Relaxed structures: KCdP

In KCdP, every K atom was replaced by Rb or Cs. Each began in the structure of KCdP, and the atoms and the lattice relaxed within its symmetry.

KCdP (P4/nmm), relaxed in r2SCAN (VASP):
{"group": "P4/nmm", "origin": 2, "cell": {"a": 4.472, "c": 7.745}, "sites": [["Cd", "2a", 0.25, 0.75, 0], ["K", "2c", 0.25, 0.25, 0.6471], ["P", "2c", 0.25, 0.25, 0.2022]]}

KCdP (P4/nmm), relaxed in PBEsol+D3(BJ) (GPAW):
{"group": "P4/nmm", "origin": 2, "cell": {"a": 4.328, "c": 7.515}, "sites": [["Cd", "2a", 0.25, 0.75, 0], ["K", "2c", 0.25, 0.25, 0.6435], ["P", "2c", 0.25, 0.25, 0.2089]]}

KCdP (P4/nmm), relaxed in TM (VASP):
{"group": "P4/nmm", "origin": 2, "cell": {"a": 4.408, "c": 7.698}, "sites": [["Cd", "2a", 0.25, 0.75, 0], ["K", "2c", 0.25, 0.25, 0.649], ["P", "2c", 0.25, 0.25, 0.2058]]}

KCdP (P4/nmm), relaxed in BLYP (SIESTA):
{"group": "P4/nmm", "origin": 2, "cell": {"a": 4.614, "c": 7.928}, "sites": [["Cd", "2a", 0.25, 0.75, 0], ["K", "2c", 0.25, 0.25, 0.6486], ["P", "2c", 0.25, 0.25, 0.2043]]}

RbCdP (P4/nmm), relaxed in PBEsol (VASP):
{"group": "P4/nmm", "origin": 2, "cell": {"a": 4.466, "c": 8.041}, "sites": [["Cd", "2a", 0.25, 0.75, 0], ["P", "2c", 0.25, 0.25, 0.1918], ["Rb", "2c", 0.25, 0.25, 0.6486]]}

RbCdP (P4/nmm), relaxed in TM (VASP):
{"group": "P4/nmm", "origin": 2, "cell": {"a": 4.467, "c": 8.029}, "sites": [["Cd", "2a", 0.25, 0.75, 0], ["P", "2c", 0.25, 0.25, 0.1933], ["Rb", "2c", 0.25, 0.25, 0.648]]}

CsCdP (P4/nmm), relaxed in PBEsol (VASP):
{"group": "P4/nmm", "origin": 2, "cell": {"a": 4.489, "c": 8.545}, "sites": [["Cd", "2a", 0.25, 0.75, 0], ["Cs", "2c", 0.25, 0.25, 0.6499], ["P", "2c", 0.25, 0.25, 0.1784]]}

CsCdP (P4/nmm), relaxed in PBEsol+D3(BJ) (GPAW):
{"group": "P4/nmm", "origin": 2, "cell": {"a": 4.401, "c": 8.258}, "sites": [["Cd", "2a", 0.25, 0.75, 0], ["Cs", "2c", 0.25, 0.25, 0.6401], ["P", "2c", 0.25, 0.25, 0.1848]]}

CsCdP (P4/nmm), relaxed in TM (VASP):
{"group": "P4/nmm", "origin": 2, "cell": {"a": 4.499, "c": 8.501}, "sites": [["Cd", "2a", 0.25, 0.75, 0], ["Cs", "2c", 0.25, 0.25, 0.647], ["P", "2c", 0.25, 0.25, 0.1797]]}

CsCdP (P4/nmm), relaxed in BLYP (SIESTA):
{"group": "P4/nmm", "origin": 2, "cell": {"a": 4.716, "c": 9.124}, "sites": [["Cd", "2a", 0.25, 0.75, 0], ["Cs", "2c", 0.25, 0.25, 0.6625], ["P", "2c", 0.25, 0.25, 0.1722]]}

RbCdP (P4/nmm), held on the lattice of KCdP, relaxed in r2SCAN (VASP):
{"group": "P4/nmm", "origin": 2, "cell": {"a": 4.472, "c": 7.744}, "sites": [["Cd", "2a", 0.25, 0.75, 0], ["P", "2c", 0.25, 0.25, 0.1966], ["Rb", "2c", 0.25, 0.25, 0.6401]]}

RbCdP (P4/nmm), held on the lattice of KCdP, relaxed in PBEsol (VASP):
{"group": "P4/nmm", "origin": 2, "cell": {"a": 4.416, "c": 7.702}, "sites": [["Cd", "2a", 0.25, 0.75, 0], ["P", "2c", 0.25, 0.25, 0.1985], ["Rb", "2c", 0.25, 0.25, 0.6414]]}

RbCdP (P4/nmm), held on the lattice of KCdP, relaxed in TM (VASP):
{"group": "P4/nmm", "origin": 2, "cell": {"a": 4.409, "c": 7.696}, "sites": [["Cd", "2a", 0.25, 0.75, 0], ["P", "2c", 0.25, 0.25, 0.1998], ["Rb", "2c", 0.25, 0.25, 0.6412]]}
